Relaxed structures from a DFT study of the reaction Ru(chd)(CO)3 → Ru(chd)(CO)2* + CO (neutral ligand's displacement; chd = 1,3-cyclohexadiene) on β-Si3N4(0001) with 6.0 NH2 and 6.0 NH per nm²

They can include metastable forms and reference structures, such as a clean host or a free molecule. Learned potentials proposed many of the starting structures, and made any amorphous part.

A slab (C9H53N69O3RuSi45), relaxed in r2SCAN+rVV10 with the first 60 atoms held:
180
Lattice="13.1581 0 0 -6.5791 11.3953 0 0 0 27.5" pbc="T T F"
H 10.907 0.976 6
H 6.859 1.361 6
H 1.971 1.461 6
H 4.328 4.775 6
H 0.28 5.159 6
H 8.55 5.26 6
H -2.251 8.573 6
H 6.859 8.958 6
H 1.971 9.058 6
H 4.546 1.866 6.36
H -0.657 2.727 6.36
H 9.269 3.005 6.359
H -2.033 5.664 6.36
H 5.922 6.525 6.36
H 2.689 6.803 6.359
H 4.546 9.463 6.36
H -0.657 10.323 6.36
H -3.89 10.602 6.359
N 8.772 0 7.197
Si 10.487 0.212 7.197
Si 7.731 1.379 7.197
Si 1.52 2.207 7.197
N -0.203 2.392 7.197
N 4.609 2.426 7.197
N 8.752 2.779 7.197
N 2.193 3.798 7.197
Si 3.908 4.011 7.197
Si 1.152 5.177 7.197
Si 8.099 6.006 7.197
N -1.97 6.225 7.197
N 6.376 6.191 7.197
N 2.173 6.577 7.197
N -4.386 7.597 7.197
Si -2.672 7.809 7.197
Si 7.731 8.975 7.197
Si 1.52 9.804 7.197
N -0.203 9.989 7.197
N 4.609 10.023 7.197
N -4.406 10.375 7.197
N 4.386 0 8.649
N 10.985 1.02 8.649
N 1.97 1.372 8.649
N 6.783 1.406 8.649
Si 5.059 1.591 8.649
Si -1.152 2.42 8.649
Si 9.251 3.586 8.649
N -2.193 3.799 8.649
N 4.406 4.818 8.649
N 0.203 5.205 8.649
N 8.549 5.171 8.649
Si -1.52 5.389 8.649
Si 5.427 6.218 8.649
Si 2.672 7.384 8.649
N 4.386 7.597 8.649
N -2.173 8.617 8.649
N 1.97 8.969 8.649
N 6.782 9.003 8.649
Si 5.059 9.188 8.649
Si -1.152 10.017 8.649
Si -3.908 11.183 8.649
N 8.772 0 10.13
Si 10.493 0.2 10.102
Si 7.738 1.39 10.102
Si 1.506 2.207 10.102
N -0.219 2.392 10.094
N 4.618 2.413 10.095
N 8.759 2.792 10.094
N 2.193 3.798 10.13
Si 3.914 3.999 10.102
Si 1.159 5.188 10.101
Si 8.085 6.006 10.102
N -1.962 6.212 10.094
N 6.36 6.19 10.095
N 2.181 6.591 10.095
N -4.386 7.597 10.132
Si -2.665 7.797 10.101
Si 7.738 8.987 10.102
Si 1.506 9.805 10.102
N -0.219 9.989 10.095
N 4.618 10.01 10.095
N -4.398 10.389 10.095
N 10.99 1.002 11.556
N 1.951 1.376 11.556
N 6.795 1.419 11.557
Si 5.075 1.587 11.557
Si -1.164 2.408 11.555
Si 9.247 3.601 11.556
N -2.193 3.798 11.646
N 4.412 4.801 11.556
N 0.216 5.217 11.554
N 8.53 5.174 11.557
Si -1.504 5.384 11.555
Si 5.415 6.207 11.556
Si 2.666 7.4 11.557
N 4.386 7.597 11.649
N -2.168 8.6 11.556
N 1.952 8.974 11.556
N 6.795 9.016 11.557
Si 5.075 9.184 11.556
Si -1.162 10.005 11.558
Si -3.912 11.199 11.557
N 4.387 0 11.651
N -0.159 2.421 12.936
N 4.563 2.451 12.94
N 8.757 2.724 12.938
N -2.018 6.249 12.935
N 6.421 6.218 12.939
N 2.171 6.523 12.937
N -0.156 10.016 12.941
N 4.565 10.05 12.939
N -4.402 10.32 12.939
Si 10.48 0.228 13.021
Si 7.727 1.362 13.017
Si 1.534 2.209 13.019
Si 3.896 4.025 13.018
Si 1.143 5.16 13.018
Si 8.115 6.006 13.019
Si -2.683 7.82 13.015
Si 7.724 8.96 13.019
Si 1.54 9.806 13.019
N 8.775 0 13.182
N 2.193 3.798 13.181
N 8.771 7.596 13.185
H 4.133 1.817 13.614
H 9.518 2.673 13.616
H -0.499 3.095 13.621
H -2.426 5.616 13.622
H 2.924 6.484 13.623
H 6.081 6.896 13.621
H 4.149 9.416 13.62
H -3.647 10.277 13.623
H -0.492 10.695 13.624
N 10.915 1.129 14.428
N 6.728 1.3 14.431
N 2.1 1.382 14.419
N 4.337 4.926 14.427
N 0.141 5.088 14.425
N 8.675 5.174 14.428
N -2.234 8.719 14.426
N 6.724 8.892 14.43
N 2.105 8.972 14.423
H 6.047 2.04 14.533
H -1.246 8.91 14.531
H 1.822 0.424 14.571
H 11.893 1.336 14.569
H 8.37 4.219 14.556
H 5.318 5.128 14.56
H -0.508 5.849 14.562
H 1.782 8.028 14.577
H 6.06 9.642 14.56
H 10.468 0.822 15.281
H 7.258 1.169 15.281
H 2.11 1.915 15.276
H 3.906 4.599 15.28
H 0.65 4.898 15.277
H 8.603 5.706 15.283
H -2.628 8.349 15.28
H 7.23 8.694 15.282
H 2.093 9.519 15.272
O 4.196 0.057 16.432
O -0.051 7.435 16.746
O 8.877 0.113 17.03
C -1.548 10.929 17.008
C -0.127 8.475 17.221
C 1.343 10.983 17.396
Ru -0.195 10.155 18.138
H 5.569 1.177 19.497
C 6.089 0.258 19.751
H 1.352 8.447 19.883
C 0.809 9.385 19.962
H -2.397 10.537 19.975
C -1.314 10.505 19.992
H 7.988 1.191 20.057
C -0.614 9.282 20.107
H -1.138 8.337 20.183
H 2.551 10.591 20.242
C 7.367 0.435 20.543
C 1.549 10.502 20.667
H 7.122 0.831 21.536
H 1.685 10.234 21.722

A slab (C9H53N69O3RuSi45), relaxed in r2SCAN+rVV10 with the first 60 atoms held:
180
Lattice="13.1581 0 0 -6.5791 11.3953 0 0 0 27.5" pbc="T T F"
H 10.907 0.976 6
H 6.859 1.361 6
H 1.971 1.461 6
H 4.328 4.775 6
H 0.28 5.159 6
H 8.55 5.26 6
H -2.251 8.573 6
H 6.859 8.958 6
H 1.971 9.058 6
H 4.546 1.866 6.36
H -0.657 2.727 6.36
H 9.269 3.005 6.359
H -2.033 5.664 6.36
H 5.922 6.525 6.36
H 2.689 6.803 6.359
H 4.546 9.463 6.36
H -0.657 10.323 6.36
H -3.89 10.602 6.359
N 8.772 0 7.197
Si 10.487 0.212 7.197
Si 7.731 1.379 7.197
Si 1.52 2.207 7.197
N -0.203 2.392 7.197
N 4.609 2.426 7.197
N 8.752 2.779 7.197
N 2.193 3.798 7.197
Si 3.908 4.011 7.197
Si 1.152 5.177 7.197
Si 8.099 6.006 7.197
N -1.97 6.225 7.197
N 6.376 6.191 7.197
N 2.173 6.577 7.197
N -4.386 7.597 7.197
Si -2.672 7.809 7.197
Si 7.731 8.975 7.197
Si 1.52 9.804 7.197
N -0.203 9.989 7.197
N 4.609 10.023 7.197
N -4.406 10.375 7.197
N 4.386 0 8.649
N 10.985 1.02 8.649
N 1.97 1.372 8.649
N 6.783 1.406 8.649
Si 5.059 1.591 8.649
Si -1.152 2.42 8.649
Si 9.251 3.586 8.649
N -2.193 3.799 8.649
N 4.406 4.818 8.649
N 0.203 5.205 8.649
N 8.549 5.171 8.649
Si -1.52 5.389 8.649
Si 5.427 6.218 8.649
Si 2.672 7.384 8.649
N 4.386 7.597 8.649
N -2.173 8.617 8.649
N 1.97 8.969 8.649
N 6.782 9.003 8.649
Si 5.059 9.188 8.649
Si -1.152 10.017 8.649
Si -3.908 11.183 8.649
N 8.772 0 10.132
Si 10.493 0.2 10.102
Si 7.738 1.39 10.102
Si 1.506 2.208 10.102
N -0.219 2.392 10.095
N 4.618 2.413 10.095
N 8.76 2.792 10.094
N 2.193 3.798 10.131
Si 3.914 3.999 10.102
Si 1.159 5.189 10.102
Si 8.085 6.007 10.101
N -1.961 6.212 10.095
N 6.36 6.19 10.095
N 2.181 6.591 10.095
N -4.386 7.597 10.131
Si -2.665 7.797 10.101
Si 7.738 8.987 10.101
Si 1.506 9.805 10.102
N -0.219 9.989 10.095
N 4.617 10.01 10.095
N -4.399 10.389 10.095
N 4.385 0 11.65
N 10.99 1.003 11.556
N 1.952 1.377 11.557
N 6.794 1.419 11.556
Si 5.074 1.587 11.557
Si -1.162 2.409 11.557
Si 9.247 3.602 11.555
N -2.192 3.799 11.65
N 4.411 4.801 11.557
N 0.216 5.218 11.557
N 8.533 5.175 11.553
Si -1.503 5.386 11.557
Si 5.416 6.206 11.557
Si 2.667 7.399 11.557
N 4.386 7.596 11.65
N -2.169 8.6 11.554
N 1.953 8.973 11.556
N 6.795 9.015 11.554
Si 5.075 9.183 11.556
Si -1.164 10.006 11.556
Si -3.913 11.199 11.557
N -0.157 2.418 12.939
N 4.564 2.453 12.939
N 8.754 2.723 12.936
N 6.424 6.215 12.939
N -2.015 6.253 12.939
N 2.173 6.524 12.939
N -0.157 10.017 12.937
N 4.562 10.049 12.937
N -4.408 10.321 12.939
Si 10.477 0.227 13.018
Si 7.724 1.362 13.018
Si 1.538 2.209 13.021
Si 3.898 4.026 13.021
Si 1.143 5.161 13.021
Si 8.118 6.006 13.015
Si -2.681 7.825 13.017
Si 7.722 8.958 13.017
Si 1.537 9.806 13.018
N 8.772 0 13.185
N 2.193 3.799 13.184
N -4.386 7.596 13.188
H 4.144 1.82 13.619
H 9.509 2.683 13.62
H -0.496 3.098 13.619
H -2.428 5.621 13.624
H 2.931 6.477 13.619
H 6.083 6.889 13.624
H 4.15 9.416 13.621
H -3.653 10.28 13.623
H -0.499 10.69 13.621
N 10.919 1.127 14.428
N 6.723 1.296 14.428
N 2.103 1.379 14.426
N 4.334 4.93 14.427
N 0.143 5.086 14.427
N 8.688 5.165 14.415
N -2.241 8.736 14.42
N 6.713 8.885 14.42
N 2.095 8.973 14.428
H 1.804 0.427 14.574
H 11.899 1.332 14.558
H 6.056 2.043 14.557
H 8.357 4.221 14.553
H 5.308 5.147 14.575
H -0.533 5.82 14.576
H 1.782 8.021 14.558
H -1.259 8.924 14.561
H 6.06 9.642 14.562
H 10.492 0.795 15.282
H 7.225 1.094 15.282
H 2.068 1.915 15.281
H 3.887 4.63 15.281
H 0.625 4.847 15.281
H 8.63 5.706 15.265
H -2.684 8.417 15.269
H 7.209 8.657 15.27
H 2.02 9.508 15.282
O -2.104 6.111 16.821
O 6.379 6.308 16.832
O -4.268 10.401 16.866
C -2.993 6.673 17.274
C 7.308 6.802 17.282
C -4.305 9.332 17.276
Ru -4.378 7.648 18.179
H -1.957 8.213 19.647
H 6.441 8.472 19.659
C -3.027 8.287 19.818
C 7.513 8.43 19.825
H -3.067 10.424 19.843
H -5.37 10.549 19.844
C -3.697 7.071 20.179
C 8.049 7.148 20.182
H -3.183 6.129 20.327
H 7.436 6.268 20.332
C -3.498 9.598 20.412
C -5.031 9.682 20.414
H -3.106 9.689 21.432
H -5.408 9.819 21.434

A slab (C9H53N69O3RuSi45), relaxed in r2SCAN+rVV10 with the first 60 atoms held:
180
Lattice="13.1581 0 0 -6.5791 11.3953 0 0 0 27.5" pbc="T T F"
H 10.907 0.976 6
H 6.859 1.361 6
H 1.971 1.461 6
H 4.328 4.775 6
H 0.28 5.159 6
H 8.55 5.26 6
H -2.251 8.573 6
H 6.859 8.958 6
H 1.971 9.058 6
H 4.546 1.866 6.36
H -0.657 2.727 6.36
H 9.269 3.005 6.359
H -2.033 5.664 6.36
H 5.922 6.525 6.36
H 2.689 6.803 6.359
H 4.546 9.463 6.36
H -0.657 10.323 6.36
H -3.89 10.602 6.359
N 8.772 0 7.197
Si 10.487 0.212 7.197
Si 7.731 1.379 7.197
Si 1.52 2.207 7.197
N -0.203 2.392 7.197
N 4.609 2.426 7.197
N 8.752 2.779 7.197
N 2.193 3.798 7.197
Si 3.908 4.011 7.197
Si 1.152 5.177 7.197
Si 8.099 6.006 7.197
N -1.97 6.225 7.197
N 6.376 6.191 7.197
N 2.173 6.577 7.197
N -4.386 7.597 7.197
Si -2.672 7.809 7.197
Si 7.731 8.975 7.197
Si 1.52 9.804 7.197
N -0.203 9.989 7.197
N 4.609 10.023 7.197
N -4.406 10.375 7.197
N 4.386 0 8.649
N 10.985 1.02 8.649
N 1.97 1.372 8.649
N 6.783 1.406 8.649
Si 5.059 1.591 8.649
Si -1.152 2.42 8.649
Si 9.251 3.586 8.649
N -2.193 3.799 8.649
N 4.406 4.818 8.649
N 0.203 5.205 8.649
N 8.549 5.171 8.649
Si -1.52 5.389 8.649
Si 5.427 6.218 8.649
Si 2.672 7.384 8.649
N 4.386 7.597 8.649
N -2.173 8.617 8.649
N 1.97 8.969 8.649
N 6.782 9.003 8.649
Si 5.059 9.188 8.649
Si -1.152 10.017 8.649
Si -3.908 11.183 8.649
N 8.772 0 10.131
Si 10.493 0.201 10.102
Si 7.738 1.39 10.102
Si 1.507 2.208 10.102
N -0.218 2.393 10.094
N 4.617 2.413 10.096
N 8.759 2.792 10.095
N 2.193 3.799 10.132
Si 3.914 3.999 10.103
Si 1.159 5.189 10.102
Si 8.085 6.006 10.102
N -1.961 6.212 10.095
N 6.36 6.19 10.095
N 2.181 6.59 10.094
N -4.385 7.597 10.131
Si -2.664 7.797 10.101
Si 7.738 8.987 10.102
Si 1.506 9.805 10.1
N -0.219 9.989 10.095
N 4.617 10.01 10.094
N -4.398 10.389 10.095
N 10.991 1.004 11.555
N 1.955 1.377 11.556
N 6.795 1.419 11.559
Si 5.075 1.587 11.558
Si -1.162 2.408 11.555
Si 9.247 3.602 11.556
N -2.193 3.799 11.649
N 4.412 4.799 11.557
N 0.216 5.221 11.559
N 8.53 5.174 11.556
Si -1.505 5.386 11.557
Si 5.415 6.206 11.556
Si 2.668 7.399 11.554
N 4.386 7.597 11.648
N -2.166 8.599 11.555
N 1.951 8.971 11.552
N 6.794 9.015 11.555
Si 5.075 9.185 11.556
Si -1.161 10.006 11.557
Si -3.912 11.198 11.557
N 4.387 0 11.652
N -0.154 2.421 12.935
N 4.567 2.451 12.943
N 8.755 2.728 12.941
N -2.023 6.25 12.94
N 6.419 6.217 12.939
N 2.182 6.519 12.937
N -0.152 10.023 12.94
N 4.567 10.053 12.936
N -4.408 10.321 12.937
Si 10.483 0.23 13.022
Si 7.728 1.364 13.019
Si 1.539 2.209 13.019
Si 3.901 4.025 13.024
Si 1.147 5.16 13.02
Si 8.112 6.006 13.018
Si -2.691 7.823 13.013
Si 7.719 8.96 13.02
Si 1.547 9.81 13.013
N 8.777 0.004 13.179
N 2.196 3.798 13.186
N 8.766 7.595 13.181
H 4.144 1.819 13.623
H 9.518 2.674 13.616
H -0.498 3.091 13.622
H -2.459 5.617 13.611
H 2.952 6.453 13.603
H 6.08 6.897 13.619
H 4.148 9.422 13.62
H -3.655 10.278 13.623
H -0.48 10.721 13.608
N 10.918 1.135 14.424
N 6.737 1.291 14.443
N 2.1 1.376 14.427
N 4.333 4.934 14.425
N 0.144 5.096 14.426
N 8.678 5.176 14.426
N -2.244 8.737 14.41
N 6.72 8.887 14.427
N 2.125 8.968 14.401
H -0.561 5.808 14.542
H 1.874 7.995 14.498
H -1.264 8.963 14.495
H 1.78 0.428 14.565
H 11.896 1.34 14.566
H 6.066 2.04 14.557
H 8.373 4.222 14.555
H 5.305 5.16 14.574
H 6.051 9.63 14.57
H 10.47 0.845 15.282
H 7.287 1.172 15.285
H 2.041 1.914 15.281
H 3.873 4.666 15.283
H 0.617 4.875 15.291
H 8.596 5.708 15.281
H -2.625 8.399 15.283
H 7.207 8.655 15.281
H 2.069 9.463 15.28
H 0.105 7.747 16.081
H -0.297 10.26 16.187
C -0.126 8.241 17.018
C -0.343 9.639 17.076
O 3.655 7.22 17.233
O 9.527 0.324 17.404
C 2.864 7.971 17.584
C 2.428 10.738 17.699
Ru 1.483 9.157 18.194
H 0.239 6.543 18.279
C -0.085 7.58 18.289
C -0.485 10.172 18.399
H -0.491 11.255 18.48
H -2.045 7.399 19.124
H -2.402 9.676 19.205
C -1.111 7.928 19.347
C -1.349 9.444 19.407
C 1.871 9.13 20.064
H -0.772 7.552 20.314
H -1.138 9.828 20.406
O 2.027 9.104 21.198

A slab (C9H53N69O3RuSi45), relaxed in r2SCAN+rVV10 with the first 60 atoms held:
180
Lattice="13.1581 0 0 -6.5791 11.3953 0 0 0 27.5" pbc="T T F"
H 10.907 0.976 6
H 6.859 1.361 6
H 1.971 1.461 6
H 4.328 4.775 6
H 0.28 5.159 6
H 8.55 5.26 6
H -2.251 8.573 6
H 6.859 8.958 6
H 1.971 9.058 6
H 4.546 1.866 6.36
H -0.657 2.727 6.36
H 9.268 3.005 6.359
H -2.033 5.664 6.36
H 5.922 6.525 6.36
H 2.69 6.803 6.359
H 4.546 9.463 6.36
H -0.657 10.323 6.36
H -3.89 10.602 6.359
N 8.772 0 7.197
Si 10.487 0.212 7.197
Si 7.731 1.378 7.197
Si 1.52 2.207 7.197
N -0.203 2.392 7.197
N 4.609 2.426 7.197
N 8.752 2.779 7.197
N 2.193 3.798 7.197
Si 3.908 4.011 7.197
Si 1.152 5.177 7.197
Si 8.099 6.006 7.197
N -1.97 6.225 7.197
N 6.376 6.19 7.197
N 2.173 6.577 7.197
N -4.386 7.597 7.197
Si -2.672 7.809 7.197
Si 7.731 8.975 7.197
Si 1.52 9.804 7.197
N -0.203 9.989 7.197
N 4.609 10.023 7.197
N -4.406 10.375 7.197
N 4.386 0 8.649
N 10.985 1.02 8.649
N 1.97 1.372 8.649
N 6.782 1.406 8.649
Si 5.059 1.591 8.649
Si -1.152 2.42 8.649
Si 9.251 3.586 8.649
N -2.193 3.798 8.649
N 4.406 4.818 8.649
N 0.203 5.205 8.649
N 8.549 5.171 8.649
Si -1.52 5.39 8.649
Si 5.427 6.218 8.649
Si 2.672 7.384 8.649
N 4.386 7.597 8.649
N -2.173 8.617 8.649
N 1.97 8.969 8.649
N 6.782 9.003 8.649
Si 5.059 9.188 8.649
Si -1.152 10.017 8.649
Si -3.908 11.183 8.649
N 8.771 0 10.131
Si 10.492 0.201 10.102
Si 7.738 1.391 10.103
Si 1.505 2.208 10.102
N -0.219 2.392 10.095
N 4.617 2.413 10.095
N 8.759 2.793 10.096
N 2.193 3.798 10.131
Si 3.914 3.998 10.101
Si 1.159 5.188 10.102
Si 8.085 6.006 10.103
N -1.962 6.212 10.095
N 6.359 6.189 10.096
N 2.182 6.59 10.095
N -4.386 7.597 10.131
Si -2.665 7.798 10.103
Si 7.739 8.987 10.1
Si 1.506 9.805 10.102
N -0.218 9.987 10.095
N 4.616 10.01 10.094
N -4.398 10.389 10.094
N 4.388 -0.001 11.648
N 10.987 1.005 11.556
N 1.952 1.376 11.556
N 6.795 1.421 11.558
Si 5.075 1.586 11.556
Si -1.165 2.41 11.556
Si 9.245 3.603 11.559
N 4.41 4.799 11.556
N 0.215 5.218 11.556
N 8.529 5.176 11.559
Si -1.504 5.387 11.556
Si 5.416 6.204 11.557
Si 2.668 7.399 11.557
N -2.168 8.599 11.558
N 1.955 8.973 11.557
N 6.795 9.017 11.552
Si 5.075 9.184 11.555
Si -1.162 10.003 11.558
Si -3.91 11.199 11.554
N -2.194 3.8 11.65
N 4.387 7.596 11.654
N -0.161 2.417 12.937
N 4.558 2.448 12.938
N 8.75 2.729 12.942
N 6.422 6.217 12.942
N -2.013 6.255 12.938
N 2.173 6.522 12.939
N -0.155 10.014 12.94
N 4.558 10.052 12.934
N -4.402 10.323 12.935
Si 10.476 0.232 13.021
Si 7.722 1.365 13.022
Si 1.533 2.205 13.02
Si 3.89 4.019 13.015
Si 1.141 5.16 13.021
Si 8.119 6.01 13.023
Si -2.679 7.827 13.024
Si 7.727 8.963 13.011
Si 1.54 9.808 13.018
N 8.771 0.002 13.184
N 2.187 3.796 13.182
N -4.386 7.599 13.182
H 4.14 1.815 13.619
H 9.505 2.685 13.626
H -0.505 3.084 13.627
H -2.417 5.618 13.623
H 2.93 6.472 13.62
H 6.087 6.913 13.608
H 4.137 9.421 13.615
H -3.646 10.278 13.618
H -0.495 10.692 13.622
N 10.916 1.126 14.432
N 6.72 1.291 14.428
N 2.092 1.375 14.43
N 4.335 4.923 14.419
N 0.144 5.093 14.43
N 8.676 5.19 14.435
N -2.248 8.729 14.43
N 6.715 8.906 14.409
N 2.105 8.974 14.432
H 5.32 5.115 14.534
H 6.067 9.674 14.522
H 1.777 0.424 14.563
H 11.899 1.313 14.575
H 6.048 2.033 14.562
H 8.388 4.242 14.618
H -0.514 5.845 14.578
H 1.772 8.027 14.555
H -1.272 8.94 14.578
H 10.491 0.789 15.285
H 7.214 1.079 15.284
H 2.014 1.909 15.284
H 3.922 4.595 15.282
H 0.634 4.857 15.282
H 8.782 5.741 15.274
H -2.706 8.454 15.287
H 7.203 8.72 15.275
H 1.985 9.511 15.281
H 4.535 7.942 15.769
H 6.513 6.374 15.974
C 4.748 7.43 16.7
C 5.852 6.553 16.815
O 5.75 11.175 17.254
O -3.938 8.301 17.642
C 5.939 10.093 17.586
C 8.087 8.325 17.834
C 4.056 7.691 17.926
H 3.315 8.486 17.898
C 6.099 6.054 18.136
Ru 6.201 8.275 18.12
H 7.027 5.507 18.277
H 2.854 6.023 18.511
H 4.644 4.577 18.66
C 3.746 6.55 18.872
C 4.935 5.584 18.982
H 3.484 6.954 19.852
H 5.26 5.49 20.02
C 6.151 8.492 20.019
O 6.076 8.559 21.16

A slab (C8H53N69O2RuSi45), relaxed in r2SCAN+rVV10 with the first 60 atoms held:
178
Lattice="13.1581 0 0 -6.5791 11.3953 0 0 0 27.5" pbc="T T F"
H 10.907 0.976 6
H 6.859 1.361 6
H 1.971 1.461 6
H 4.328 4.775 6
H 0.28 5.159 6
H 8.55 5.26 6
H -2.251 8.573 6
H 6.859 8.958 6
H 1.971 9.058 6
H 4.546 1.866 6.36
H -0.657 2.727 6.36
H 9.269 3.005 6.359
H -2.033 5.664 6.36
H 5.922 6.525 6.36
H 2.689 6.803 6.359
H 4.546 9.463 6.36
H -0.657 10.323 6.36
H -3.89 10.602 6.359
N 8.772 0 7.197
Si 10.487 0.212 7.197
Si 7.731 1.379 7.197
Si 1.52 2.207 7.197
N -0.203 2.392 7.197
N 4.609 2.426 7.197
N 8.752 2.779 7.197
N 2.193 3.798 7.197
Si 3.908 4.011 7.197
Si 1.152 5.177 7.197
Si 8.099 6.006 7.197
N -1.97 6.225 7.197
N 6.376 6.191 7.197
N 2.173 6.577 7.197
N -4.386 7.597 7.197
Si -2.672 7.809 7.197
Si 7.731 8.975 7.197
Si 1.52 9.804 7.197
N -0.203 9.989 7.197
N 4.609 10.023 7.197
N -4.406 10.375 7.197
N 4.386 0 8.649
N 10.985 1.02 8.649
N 1.97 1.372 8.649
N 6.783 1.406 8.649
Si 5.059 1.591 8.649
Si -1.152 2.42 8.649
Si 9.251 3.586 8.649
N -2.193 3.799 8.649
N 4.406 4.818 8.649
N 0.203 5.205 8.649
N 8.549 5.171 8.649
Si -1.52 5.389 8.649
Si 5.427 6.218 8.649
Si 2.672 7.384 8.649
N 4.386 7.597 8.649
N -2.173 8.617 8.649
N 1.97 8.969 8.649
N 6.782 9.003 8.649
Si 5.059 9.188 8.649
Si -1.152 10.017 8.649
Si -3.908 11.183 8.649
N 8.77 0 10.123
Si 10.49 0.205 10.102
Si 7.738 1.392 10.103
Si 1.506 2.207 10.102
N -0.218 2.392 10.093
N 4.619 2.411 10.097
N 8.759 2.794 10.095
N 2.193 3.798 10.13
Si 3.914 3.996 10.101
Si 1.159 5.187 10.101
Si 8.087 6.006 10.102
N -1.961 6.211 10.094
N 6.361 6.19 10.094
N 2.18 6.591 10.092
N -4.384 7.596 10.128
Si -2.663 7.797 10.103
Si 7.741 8.985 10.102
Si 1.505 9.807 10.096
N -0.22 9.985 10.098
N 4.613 10.01 10.1
N -4.398 10.389 10.095
Si 2.67 7.4 11.548
N 10.976 1.013 11.551
N 1.957 1.377 11.555
N 6.8 1.419 11.558
Si 5.082 1.586 11.56
Si -1.165 2.408 11.554
Si 9.246 3.602 11.558
N -2.193 3.8 11.648
N 4.41 4.8 11.556
N 0.216 5.22 11.555
N 8.529 5.175 11.556
Si -1.505 5.386 11.557
Si 5.417 6.202 11.553
N 4.388 7.594 11.65
N -2.169 8.597 11.559
N 1.959 8.978 11.55
N 6.798 9.002 11.558
Si 5.079 9.181 11.553
Si -1.162 10 11.563
Si -3.908 11.2 11.555
N -2.188 11.393 11.653
N -0.151 2.421 12.929
N 4.575 2.455 12.942
N 8.746 2.737 12.943
N 6.421 6.212 12.938
N -2.014 6.252 12.938
N 2.187 6.51 12.931
N 4.584 10.068 12.927
N -4.408 10.328 12.938
Si 10.489 0.241 13.031
Si 7.723 1.372 13.03
Si 1.542 2.205 13.021
Si 3.902 4.02 13.019
Si 1.143 5.151 13.017
Si 8.117 6 13.024
Si -2.684 7.821 13.026
Si 7.734 8.961 13.016
Si 1.538 9.842 12.996
N -0.154 10.008 12.951
N 8.785 0.011 13.163
N 2.197 3.796 13.182
N 8.766 7.591 13.179
H 4.177 1.822 13.634
H 9.495 2.705 13.634
H -0.501 3.082 13.62
H -2.413 5.618 13.628
H 2.965 6.414 13.585
H 6.043 6.838 13.644
H -3.647 10.276 13.617
H -0.494 10.687 13.633
H 4.788 9.572 13.785
H 1.608 7.955 14.251
N 10.947 1.116 14.427
N 6.741 1.265 14.433
N 2.107 1.385 14.427
N 4.332 4.934 14.429
N 0.151 5.097 14.427
N 8.673 5.181 14.435
N -2.261 8.73 14.417
H 2.977 8.769 14.43
N 1.967 8.896 14.424
N 6.753 8.952 14.462
H 1.839 0.425 14.58
H 11.914 1.362 14.565
H 6.079 1.994 14.647
H 8.365 4.236 14.606
H 5.318 5.09 14.584
H -0.51 5.842 14.59
H -1.296 8.966 14.589
H 6.439 9.858 14.788
H 7.211 8.479 15.231
H 7.189 0.895 15.26
H 10.462 0.935 15.293
H 2.099 1.918 15.284
H 3.889 4.603 15.276
H 0.612 4.811 15.279
H 8.695 5.729 15.283
H -2.748 8.527 15.277
H 2.261 6.517 16.158
H 4.242 8.025 16.246
Ru 1.633 9.315 16.606
C -0.131 9.95 16.646
O -1.195 10.361 16.845
C 2.366 7.256 16.948
C 2.406 10.984 16.862
C 3.488 8.141 17.025
O 9.472 0.588 17.204
H 0.377 6.966 17.803
C 1.303 7.528 17.831
H 4.671 9.407 18.282
C 4.02 8.536 18.389
C 1.524 8.695 18.66
H 4.646 7.728 18.789
H 0.673 9.027 19.248
C 2.864 8.844 19.356
H 2.95 9.862 19.741
H 2.901 8.179 20.227
